Relaxed structures from a DFT study of Ta(NMe2)5 adsorbed on bare TiN(100)

They can include metastable forms and reference structures, such as a clean host or a free molecule. Learned potentials proposed many of the starting structures, and made any amorphous part.

A slab (C10H30N57TaTi52), relaxed in r2SCAN+rVV10 with the first 52 atoms held:
150
Lattice="10.77 0 0 0 10.77 0 0 0 30" pbc="T T F"
N 0 0 5
Ti 2.071 0.414 5
N 4.142 0.828 5
Ti 6.213 1.243 5
N 8.285 1.657 5
Ti 10.356 2.071 5
N 1.657 2.485 5
Ti 3.728 2.9 5
N 5.799 3.314 5
Ti 7.87 3.728 5
N 9.941 4.142 5
Ti 1.243 4.557 5
N 3.314 4.971 5
Ti 5.385 5.385 5
N 7.456 5.799 5
Ti 9.527 6.213 5
N 0.828 6.628 5
Ti 2.9 7.042 5
N 4.971 7.456 5
Ti 7.042 7.87 5
N 9.113 8.285 5
Ti 0.414 8.699 5
N 2.485 9.113 5
Ti 4.557 9.527 5
N 6.628 9.941 5
Ti 8.699 10.356 5
Ti 0 0 7.112
N 2.071 0.414 7.112
Ti 4.142 0.828 7.112
N 6.213 1.243 7.112
Ti 8.285 1.657 7.112
N 10.356 2.071 7.112
Ti 1.657 2.485 7.112
N 3.728 2.9 7.112
Ti 5.799 3.314 7.112
N 7.87 3.728 7.112
Ti 9.941 4.142 7.112
N 1.243 4.557 7.112
Ti 3.314 4.971 7.112
N 5.385 5.385 7.112
Ti 7.456 5.799 7.112
N 9.527 6.213 7.112
Ti 0.828 6.628 7.112
N 2.9 7.042 7.112
Ti 4.971 7.456 7.112
N 7.042 7.87 7.112
Ti 9.113 8.285 7.112
N 0.414 8.699 7.112
Ti 2.485 9.113 7.112
N 4.557 9.527 7.112
Ti 6.628 9.941 7.112
N 8.699 10.356 7.112
Ti 2.08 0.387 9.23
N 4.142 0.829 9.236
Ti 6.214 1.24 9.218
N 8.287 1.655 9.231
Ti 10.359 2.078 9.218
N 1.659 2.487 9.236
Ti 3.723 2.925 9.228
N 5.794 3.316 9.232
Ti 7.864 3.719 9.212
N 9.95 4.143 9.23
Ti 1.268 4.592 9.232
Ti 5.345 5.388 9.221
N 7.455 5.797 9.22
Ti 9.557 6.217 9.207
Ti 7.037 7.873 9.205
N 9.121 8.287 9.216
Ti 0.452 8.684 9.225
Ti 4.532 9.504 9.225
N 6.624 9.941 9.228
Ti 8.711 10.359 9.219
N 0.008 10.767 9.232
N 3.308 4.98 9.274
N 0.837 6.632 9.262
N 4.953 7.45 9.256
N 2.489 9.103 9.27
Ti 2.881 7.04 9.45
Ti 10.765 0.017 11.216
Ti 4.153 0.823 11.221
Ti 8.288 1.655 11.224
Ti 1.657 2.483 11.218
Ti 5.81 3.309 11.223
Ti 9.933 4.122 11.213
Ti 7.471 5.781 11.182
Ti 9.096 8.295 11.199
Ti 6.641 9.958 11.208
N 2.074 0.436 11.345
N 3.74 2.879 11.337
N 5.408 5.38 11.338
N 9.494 6.197 11.284
Ti 5.027 7.47 11.27
N 7.063 7.871 11.319
N 0.402 8.721 11.319
N 6.22 1.242 11.38
N 10.356 2.07 11.383
N 7.872 3.726 11.377
N 1.223 4.54 11.361
Ti 3.319 4.95 11.439
Ti 0.766 6.625 11.405
Ti 2.476 9.132 11.426
N 4.581 9.537 11.354
N 8.702 10.359 11.383
N 2.895 7.043 11.613
H 5.851 6.874 13.162
H 9.948 8.544 13.299
H 9.043 7.027 13.528
H 1.659 3.462 13.551
N 0.361 6.775 13.552
H 3.457 0.355 13.689
H 5.074 3.492 13.673
N 3.368 4.752 13.654
H 9.902 5.052 13.667
N 2.44 9.273 13.696
H 1.275 0.268 13.752
Ta 2.674 7.014 13.821
C 9.941 7.588 13.826
H 6.15 8.502 13.832
H 4.52 9.712 13.833
H 3.187 2.661 13.897
H 5.44 5.211 13.86
H 0.343 9.544 13.901
C 2.603 3.568 14.09
C 4.727 4.446 14.119
H 0.82 4.798 14.149
C 5.794 7.484 14.066
C 3.561 10.115 14.13
C 0.007 5.499 14.179
C 1.271 10.02 14.173
H 6.555 7.044 14.736
N 4.49 7.456 14.664
H 9.815 7.815 14.891
H 2.377 3.589 15.164
H 4.767 4.284 15.206
H 10.488 5.633 15.228
H 3.545 10.264 15.218
H 1.291 10.135 15.266
N 2.117 6.686 15.773
H 0.654 8.191 15.859
C 4.662 7.986 16.014
H 5.267 8.903 15.992
H 3.581 5.259 16.255
C 1.13 7.453 16.494
H 3.712 8.216 16.484
H 5.206 7.264 16.638
C 2.726 5.76 16.698
H 0.349 6.821 16.948
H 2.005 4.993 17.025
H 1.601 8 17.33
H 3.069 6.268 17.613

A slab (C10H30N57TaTi52), relaxed in r2SCAN+rVV10 with the first 52 atoms held:
150
Lattice="10.77 0 0 0 10.77 0 0 0 30" pbc="T T F"
N 0 0 5
Ti 2.071 0.414 5
N 4.142 0.828 5
Ti 6.213 1.243 5
N 8.285 1.657 5
Ti 10.356 2.071 5
N 1.657 2.485 5
Ti 3.728 2.9 5
N 5.799 3.314 5
Ti 7.87 3.728 5
N 9.941 4.142 5
Ti 1.243 4.557 5
N 3.314 4.971 5
Ti 5.385 5.385 5
N 7.456 5.799 5
Ti 9.527 6.213 5
N 0.828 6.628 5
Ti 2.9 7.042 5
N 4.971 7.456 5
Ti 7.042 7.87 5
N 9.113 8.285 5
Ti 0.414 8.699 5
N 2.485 9.113 5
Ti 4.557 9.527 5
N 6.628 9.941 5
Ti 8.699 10.356 5
Ti 0 0 7.112
N 2.071 0.414 7.112
Ti 4.142 0.828 7.112
N 6.213 1.243 7.112
Ti 8.285 1.657 7.112
N 10.356 2.071 7.112
Ti 1.657 2.485 7.112
N 3.728 2.9 7.112
Ti 5.799 3.314 7.112
N 7.87 3.728 7.112
Ti 9.941 4.142 7.112
N 1.243 4.557 7.112
Ti 3.314 4.971 7.112
N 5.385 5.385 7.112
Ti 7.456 5.799 7.112
N 9.527 6.213 7.112
Ti 0.828 6.628 7.112
N 2.9 7.042 7.112
Ti 4.971 7.456 7.112
N 7.042 7.87 7.112
Ti 9.113 8.285 7.112
N 0.414 8.699 7.112
Ti 2.485 9.113 7.112
N 4.557 9.527 7.112
Ti 6.628 9.941 7.112
N 8.699 10.356 7.112
Ti 2.046 0.409 9.228
N 4.142 0.828 9.235
Ti 6.237 1.218 9.225
Ti 10.353 2.03 9.221
N 1.655 2.48 9.232
Ti 3.73 2.9 9.218
N 5.799 3.31 9.228
Ti 7.868 3.723 9.205
N 9.944 4.141 9.22
Ti 1.252 4.55 9.211
N 3.315 4.973 9.231
Ti 5.382 5.397 9.219
N 7.454 5.807 9.217
Ti 9.524 6.243 9.207
N 0.827 6.636 9.23
Ti 2.893 7.045 9.217
N 4.974 7.464 9.232
Ti 7.057 7.908 9.225
Ti 0.379 8.724 9.232
N 2.484 9.115 9.235
Ti 4.584 9.536 9.23
N 8.291 1.639 9.257
N 9.109 8.293 9.262
N 6.637 9.945 9.27
N 10.76 10.763 9.274
Ti 8.701 10.337 9.45
Ti 4.147 0.839 11.221
Ti 1.662 2.496 11.223
Ti 5.783 3.327 11.208
Ti 9.959 4.157 11.183
Ti 3.316 4.974 11.224
Ti 7.446 5.782 11.2
Ti 0.849 6.619 11.213
Ti 4.953 7.451 11.216
Ti 2.488 9.113 11.218
N 2.091 0.425 11.336
Ti 8.271 1.714 11.271
N 10.362 2.093 11.339
N 7.87 3.749 11.319
N 9.544 6.18 11.285
N 7.019 7.859 11.318
N 4.534 9.53 11.346
Ti 0.022 0.004 11.438
N 6.204 1.268 11.353
N 3.729 2.906 11.38
N 1.245 4.558 11.377
N 5.381 5.388 11.383
N 2.901 7.042 11.383
Ti 9.116 8.222 11.406
N 0.431 8.678 11.36
Ti 6.608 9.932 11.426
N 8.697 10.351 11.613
H 8.883 2.534 13.163
H 7.179 6.65 13.289
H 8.687 5.728 13.515
H 1.497 9.092 13.538
N 8.958 7.814 13.553
N 0.223 0.04 13.652
H 4.624 0.167 13.69
H 1.489 1.74 13.672
H 10.677 6.58 13.665
N 6.468 9.906 13.697
H 6.045 1.22 13.828
H 7.26 2.847 13.842
C 8.134 6.63 13.817
H 4.697 8.752 13.761
Ta 8.728 10.129 13.821
H 10.543 2.114 13.873
H 6.184 7.811 13.919
H 2.315 10.614 13.886
C 5.635 0.265 14.129
C 0.537 1.395 14.122
C 8.276 2.482 14.07
C 1.403 10.036 14.08
C 10.228 7.448 14.186
H 0.161 8.26 14.179
C 5.714 8.745 14.182
N 8.296 1.176 14.666
H 8.726 3.238 14.738
H 7.905 6.498 14.881
H 5.488 0.254 15.216
H 0.707 1.43 15.208
H 10.083 7.142 15.229
H 1.385 9.807 15.154
H 5.599 8.774 15.275
N 9.056 9.568 15.771
H 7.551 8.104 15.854
C 7.772 1.352 16.018
H 6.858 1.96 15.998
H 10.487 0.259 16.255
H 7.54 0.404 16.491
C 8.286 8.583 16.492
H 8.498 1.894 16.639
C 9.986 10.173 16.697
H 8.916 7.803 16.951
H 10.753 9.448 17.019
H 7.735 9.056 17.324
H 9.481 10.514 17.614

A slab (C10H30N57TaTi52), relaxed in r2SCAN+rVV10 with the first 52 atoms held:
150
Lattice="10.77 0 0 0 10.77 0 0 0 30" pbc="T T F"
N 0 0 5
Ti 2.071 0.414 5
N 4.142 0.828 5
Ti 6.213 1.243 5
N 8.285 1.657 5
Ti 10.356 2.071 5
N 1.657 2.485 5
Ti 3.728 2.9 5
N 5.799 3.314 5
Ti 7.87 3.728 5
N 9.941 4.142 5
Ti 1.243 4.557 5
N 3.314 4.971 5
Ti 5.385 5.385 5
N 7.456 5.799 5
Ti 9.527 6.213 5
N 0.828 6.628 5
Ti 2.9 7.042 5
N 4.971 7.456 5
Ti 7.042 7.87 5
N 9.113 8.285 5
Ti 0.414 8.699 5
N 2.485 9.113 5
Ti 4.557 9.527 5
N 6.628 9.941 5
Ti 8.699 10.356 5
Ti 0 0 7.112
N 2.071 0.414 7.112
Ti 4.142 0.828 7.112
N 6.213 1.243 7.112
Ti 8.285 1.657 7.112
N 10.356 2.071 7.112
Ti 1.657 2.485 7.112
N 3.728 2.9 7.112
Ti 5.799 3.314 7.112
N 7.87 3.728 7.112
Ti 9.941 4.142 7.112
N 1.243 4.557 7.112
Ti 3.314 4.971 7.112
N 5.385 5.385 7.112
Ti 7.456 5.799 7.112
N 9.527 6.213 7.112
Ti 0.828 6.628 7.112
N 2.9 7.042 7.112
Ti 4.971 7.456 7.112
N 7.042 7.87 7.112
Ti 9.113 8.285 7.112
N 0.414 8.699 7.112
Ti 2.485 9.113 7.112
N 4.557 9.527 7.112
Ti 6.628 9.941 7.112
N 8.699 10.356 7.112
N 0 -0.001 9.241
Ti 2.069 0.418 9.224
N 4.142 0.828 9.238
Ti 6.212 1.247 9.224
N 8.284 1.657 9.24
Ti 10.358 2.072 9.223
N 1.657 2.487 9.236
Ti 3.728 2.9 9.226
N 5.798 3.314 9.234
Ti 7.864 3.727 9.225
N 9.94 4.142 9.238
Ti 1.243 4.558 9.226
N 3.314 4.971 9.239
Ti 5.384 5.384 9.227
N 7.457 5.799 9.239
Ti 9.533 6.215 9.225
N 0.83 6.627 9.234
Ti 2.899 7.042 9.226
N 4.97 7.455 9.237
Ti 7.039 7.869 9.223
N 9.113 8.285 9.24
Ti 0.415 8.694 9.224
N 2.486 9.114 9.238
Ti 4.558 9.523 9.224
N 6.628 9.942 9.241
Ti 8.699 10.356 9.222
Ti -0.001 0 11.231
Ti 4.144 0.826 11.226
Ti 8.284 1.656 11.231
Ti 1.656 2.486 11.243
Ti 5.798 3.316 11.245
Ti 9.939 4.139 11.226
Ti 3.313 4.971 11.226
Ti 7.458 5.802 11.226
Ti 0.829 6.625 11.245
Ti 4.971 7.455 11.243
Ti 9.113 8.286 11.231
Ti 2.483 9.116 11.226
Ti 6.628 9.941 11.231
N 2.071 0.41 11.381
N 6.213 1.241 11.387
N 10.353 2.07 11.387
N 3.724 2.899 11.37
N 7.875 3.729 11.379
N 1.243 4.556 11.372
N 5.384 5.386 11.373
N 9.522 6.213 11.378
N 2.903 7.042 11.37
N 7.044 7.871 11.387
N 0.414 8.701 11.387
N 4.556 9.531 11.381
N 8.698 10.356 11.384
H 6.278 3.691 13.506
H 0.321 6.254 13.494
H 2.008 1.963 13.601
H 4.602 7.981 13.602
H 4.681 2.885 13.701
H 1.92 7.058 13.694
H 1.151 3.527 13.813
H 5.454 6.415 13.82
C 5.545 3.281 14.235
C 1.053 6.663 14.223
C 1.582 2.675 14.337
C 5.02 7.268 14.341
H 6.072 2.446 14.724
H 0.526 7.499 14.71
H 0.774 2.122 14.84
H 5.825 7.819 14.851
H 10.317 4.681 15.049
H 3.673 1.278 15.068
H 7.049 5.262 15.068
H 2.924 8.668 15.052
N 5.156 4.301 15.175
N 1.438 5.643 15.166
N 2.604 3.105 15.264
N 3.99 6.84 15.261
Ta 3.296 4.973 15.7
C 3.254 1.939 15.842
C 6.344 4.847 15.807
C 0.247 5.097 15.792
C 3.336 8.008 15.831
H 10.473 5.882 16.339
H 2.53 1.341 16.415
H 6.884 4.063 16.358
H 4.056 8.608 16.408
H 4.064 2.233 16.512
H 0.496 4.302 16.495
H 6.092 5.644 16.508
H 2.521 7.716 16.496
N 3.293 4.976 17.683
H 2.052 3.29 17.895
H 4.533 6.662 17.893
C 2.571 4.024 18.508
C 4.011 5.931 18.508
H 1.83 4.533 19.139
H 4.75 5.423 19.143
H 3.259 3.486 19.176
H 3.321 6.472 19.171

The free adsorbate (C10H30N5Ta), relaxed in r2SCAN+rVV10:
46
C10H30N5Ta
Ta 0.007 -0.01 0.05
C -2.765 -1.29 0.064
N -1.948 -0.207 -0.442
C -2.688 0.6 -1.384
H -3.173 -1.921 -0.742
H -2.191 -1.937 0.728
H -3.623 -0.896 0.628
H -3.623 0.975 -0.942
H -2.97 0.026 -2.28
H -2.095 1.457 -1.707
C 1.467 -2.601 -0.405
N 0.235 -1.893 -0.709
C -0.495 -2.603 -1.735
H 1.251 -3.614 -0.036
H 2.042 -2.077 0.36
H 2.106 -2.71 -1.293
H -1.368 -2.035 -2.048
H -0.827 -3.592 -1.386
H 0.134 -2.779 -2.622
C 0.157 3.077 -0.732
N -0.316 2.007 0.116
C -1.391 2.493 0.964
H 0.891 2.706 -1.444
H 0.616 3.887 -0.146
H -0.67 3.531 -1.299
H -1.037 3.311 1.608
H -1.774 1.699 1.607
H -2.232 2.887 0.375
C 0.085 -1.679 2.607
N 0.271 -0.381 1.982
C 0.678 0.609 2.965
H -0.177 -2.432 1.866
H -0.712 -1.641 3.362
H 1.003 -2.004 3.116
H 1.642 0.339 3.419
H 0.774 1.592 2.508
H -0.059 0.679 3.778
C 2.748 1.313 -0.187
N 1.775 0.451 -0.823
C 2.204 0.081 -2.152
H 2.399 1.642 0.793
H 3.702 0.782 -0.048
H 2.965 2.213 -0.781
H 2.273 0.957 -2.817
H 3.202 -0.382 -2.136
H 1.505 -0.626 -2.6

A slab (C10H30N57TaTi52), relaxed in rev-vdW-DF2 with the first 52 atoms held:
150
Lattice="10.7851 0 0 0 10.7851 0 0 0 30.042" pbc="T T F"
N 0 0 5.007
Ti 2.074 0.415 5.007
N 4.148 0.829 5.007
Ti 6.222 1.245 5.007
N 8.297 1.659 5.007
Ti 10.37 2.074 5.007
N 1.659 2.489 5.007
Ti 3.733 2.904 5.007
N 5.807 3.319 5.007
Ti 7.881 3.733 5.007
N 9.955 4.148 5.007
Ti 1.245 4.563 5.007
N 3.319 4.978 5.007
Ti 5.393 5.393 5.007
N 7.466 5.807 5.007
Ti 9.54 6.222 5.007
N 0.829 6.637 5.007
Ti 2.904 7.052 5.007
N 4.978 7.466 5.007
Ti 7.052 7.881 5.007
N 9.126 8.297 5.007
Ti 0.415 8.711 5.007
N 2.489 9.126 5.007
Ti 4.563 9.54 5.007
N 6.637 9.955 5.007
Ti 8.711 10.37 5.007
Ti 0 0 7.122
N 2.074 0.415 7.122
Ti 4.148 0.829 7.122
N 6.222 1.245 7.122
Ti 8.297 1.659 7.122
N 10.37 2.074 7.122
Ti 1.659 2.489 7.122
N 3.733 2.904 7.122
Ti 5.807 3.319 7.122
N 7.881 3.733 7.122
Ti 9.955 4.148 7.122
N 1.245 4.563 7.122
Ti 3.319 4.978 7.122
N 5.393 5.393 7.122
Ti 7.466 5.807 7.122
N 9.54 6.222 7.122
Ti 0.829 6.637 7.122
N 2.904 7.052 7.122
Ti 4.978 7.466 7.122
N 7.052 7.881 7.122
Ti 9.126 8.297 7.122
N 0.415 8.711 7.122
Ti 2.489 9.126 7.122
N 4.563 9.54 7.122
Ti 6.637 9.955 7.122
N 8.711 10.37 7.122
Ti 2.048 0.41 9.237
N 4.147 0.829 9.247
Ti 6.245 1.219 9.237
Ti 10.367 2.034 9.233
N 1.657 2.484 9.244
Ti 3.735 2.904 9.226
N 5.807 3.314 9.241
Ti 7.879 3.727 9.215
N 9.958 4.147 9.232
Ti 1.254 4.557 9.22
N 3.32 4.98 9.245
Ti 5.389 5.403 9.226
N 7.465 5.815 9.228
Ti 9.537 6.252 9.217
N 0.829 6.645 9.243
Ti 2.898 7.055 9.226
N 4.981 7.474 9.244
Ti 7.068 7.919 9.238
Ti 0.378 8.736 9.246
N 2.487 9.128 9.246
Ti 4.591 9.549 9.238
N 8.302 1.642 9.268
N 9.121 8.304 9.274
N 6.647 9.959 9.281
N 10.775 10.779 9.285
Ti 8.714 10.351 9.454
Ti 4.151 0.84 11.233
Ti 1.664 2.5 11.236
Ti 5.791 3.33 11.223
Ti 9.973 4.162 11.196
Ti 3.32 4.981 11.239
Ti 7.455 5.79 11.212
Ti 0.85 6.628 11.228
Ti 4.961 7.461 11.228
Ti 2.492 9.125 11.23
Ti 8.283 1.715 11.283
N 7.88 3.753 11.336
N 9.557 6.19 11.303
N 7.029 7.869 11.339
N 2.093 0.426 11.353
N 6.212 1.269 11.371
N 10.375 2.096 11.357
N 3.734 2.91 11.393
N 1.247 4.564 11.39
N 5.389 5.395 11.395
N 2.905 7.052 11.396
Ti 9.13 8.235 11.42
N 0.432 8.69 11.381
N 4.541 9.543 11.362
Ti 6.617 9.945 11.438
Ti 0.02 0.006 11.451
N 8.709 10.367 11.626
H 8.865 2.544 13.189
H 7.195 6.659 13.314
H 8.711 5.726 13.543
N 8.986 7.823 13.58
H 1.51 9.121 13.562
N 0.224 0.057 13.677
H 4.61 0.157 13.711
H 1.493 1.768 13.702
H 10.709 6.577 13.685
N 6.467 9.911 13.72
H 6.038 1.22 13.842
C 8.156 6.637 13.847
H 4.682 8.758 13.795
Ta 8.739 10.145 13.85
H 10.545 2.14 13.876
H 7.237 2.857 13.891
H 6.177 7.804 13.926
H 2.327 10.657 13.908
C 0.528 1.42 14.144
C 8.264 2.491 14.111
C 1.411 10.072 14.107
C 5.63 0.258 14.151
C 10.261 7.454 14.211
H 0.188 8.268 14.199
C 5.713 8.745 14.206
N 8.29 1.181 14.707
H 8.723 3.253 14.78
H 7.925 6.503 14.919
H 5.481 0.251 15.247
H 0.684 1.464 15.24
H 1.399 9.844 15.19
H 10.12 7.143 15.263
H 5.61 8.766 15.31
N 9.072 9.585 15.813
H 7.568 8.102 15.91
H 6.839 1.957 16.049
C 7.766 1.353 16.065
H 10.496 0.286 16.295
H 7.543 0.397 16.543
C 8.315 8.589 16.542
H 8.493 1.909 16.688
C 10.008 10.198 16.735
H 8.962 7.807 16.995
H 0.009 9.476 17.045
H 7.768 9.059 17.39
H 9.505 10.524 17.669

A slab (C10H30N57TaTi52), relaxed in vdW-DF2 with the first 52 atoms held:
150
Lattice="11.0371 0 0 0 11.0371 0 0 0 30.744" pbc="T T F"
N 0 0 5.124
Ti 2.122 0.424 5.124
N 4.245 0.849 5.124
Ti 6.367 1.274 5.124
N 8.491 1.698 5.124
Ti 10.613 2.122 5.124
N 1.698 2.547 5.124
Ti 3.821 2.972 5.124
N 5.943 3.396 5.124
Ti 8.065 3.821 5.124
N 10.188 4.245 5.124
Ti 1.274 4.67 5.124
N 3.396 5.094 5.124
Ti 5.519 5.519 5.124
N 7.641 5.943 5.124
Ti 9.763 6.367 5.124
N 0.849 6.792 5.124
Ti 2.972 7.217 5.124
N 5.094 7.641 5.124
Ti 7.217 8.065 5.124
N 9.339 8.491 5.124
Ti 0.424 8.915 5.124
N 2.547 9.339 5.124
Ti 4.67 9.763 5.124
N 6.792 10.188 5.124
Ti 8.915 10.613 5.124
Ti 0 0 7.288
N 2.122 0.424 7.288
Ti 4.245 0.849 7.288
N 6.367 1.274 7.288
Ti 8.491 1.698 7.288
N 10.613 2.122 7.288
Ti 1.698 2.547 7.288
N 3.821 2.972 7.288
Ti 5.943 3.396 7.288
N 8.065 3.821 7.288
Ti 10.188 4.245 7.288
N 1.274 4.67 7.288
Ti 3.396 5.094 7.288
N 5.519 5.519 7.288
Ti 7.641 5.943 7.288
N 9.763 6.367 7.288
Ti 0.849 6.792 7.288
N 2.972 7.217 7.288
Ti 5.094 7.641 7.288
N 7.217 8.065 7.288
Ti 9.339 8.491 7.288
N 0.424 8.915 7.288
Ti 2.547 9.339 7.288
N 4.67 9.763 7.288
Ti 6.792 10.188 7.288
N 8.915 10.613 7.288
Ti 3.824 2.971 9.436
Ti 8.063 3.811 9.431
Ti 1.283 4.66 9.429
Ti 5.513 5.532 9.434
Ti 9.759 6.411 9.439
Ti 2.962 7.22 9.435
Ti 2.088 0.418 9.459
N 4.245 0.847 9.47
Ti 6.401 1.232 9.461
N 8.497 1.676 9.498
Ti 10.608 2.063 9.456
N 1.695 2.541 9.465
N 5.944 3.39 9.465
N 10.19 4.244 9.456
N 3.397 5.096 9.466
N 7.638 5.952 9.452
N 0.847 6.802 9.466
N 5.099 7.649 9.468
Ti 7.244 8.121 9.471
N 9.334 8.503 9.511
Ti 0.37 8.954 9.474
N 2.544 9.341 9.472
Ti 4.709 9.774 9.46
N 6.809 10.192 9.515
N 11.022 11.029 9.518
Ti 8.917 10.588 9.739
Ti 4.24 0.862 11.492
Ti 8.471 1.773 11.549
Ti 1.706 2.568 11.495
Ti 5.916 3.405 11.484
Ti 10.211 4.267 11.456
Ti 3.4 5.096 11.502
Ti 7.619 5.915 11.469
Ti 0.882 6.78 11.487
Ti 5.074 7.628 11.488
Ti 2.556 9.333 11.488
N 2.146 0.437 11.614
N 6.352 1.302 11.631
N 10.62 2.151 11.613
N 3.82 2.978 11.643
N 8.062 3.84 11.595
N 1.277 4.672 11.64
N 5.514 5.518 11.644
N 9.779 6.33 11.565
N 2.975 7.214 11.646
N 7.192 8.049 11.611
N 0.448 8.894 11.648
N 4.643 9.761 11.623
Ti 9.357 8.41 11.739
Ti 0.038 0.02 11.768
Ti 6.76 10.173 11.752
N 8.912 10.618 11.984
H 8.975 2.621 13.584
H 7.433 6.899 13.729
N 9.253 8.031 13.934
N 0.222 0.109 14.039
H 8.898 5.933 13.974
H 1.55 9.448 13.966
H 4.747 0.178 14.115
H 1.474 1.845 14.12
H 10.922 6.707 14.109
N 6.611 10.171 14.089
H 6.165 1.234 14.195
H 10.786 2.199 14.183
H 4.828 9.005 14.246
C 8.382 6.861 14.256
H 6.313 8.059 14.315
Ta 8.929 10.435 14.258
H 7.423 2.963 14.376
H 0.26 8.402 14.422
H 2.325 10.967 14.38
C 5.765 0.287 14.527
C 0.499 1.5 14.511
C 8.447 2.587 14.533
C 1.415 10.374 14.522
C 10.55 7.644 14.559
C 5.863 8.991 14.616
N 8.472 1.252 15.126
H 8.956 3.322 15.179
H 8.164 6.775 15.326
H 5.652 0.3 15.619
H 0.578 1.557 15.606
H 10.442 7.456 15.634
H 1.347 10.123 15.587
H 5.81 9.014 15.713
N 9.279 9.851 16.249
H 7.769 8.363 16.382
C 7.951 1.424 16.508
H 7.033 2.026 16.498
H 10.715 0.301 16.746
H 7.728 0.474 16.978
C 8.533 8.829 16.993
H 8.682 1.966 17.123
C 10.236 10.468 17.181
H 9.188 8.04 17.396
H 11.018 9.75 17.474
H 8.025 9.284 17.86
H 9.738 10.786 18.11
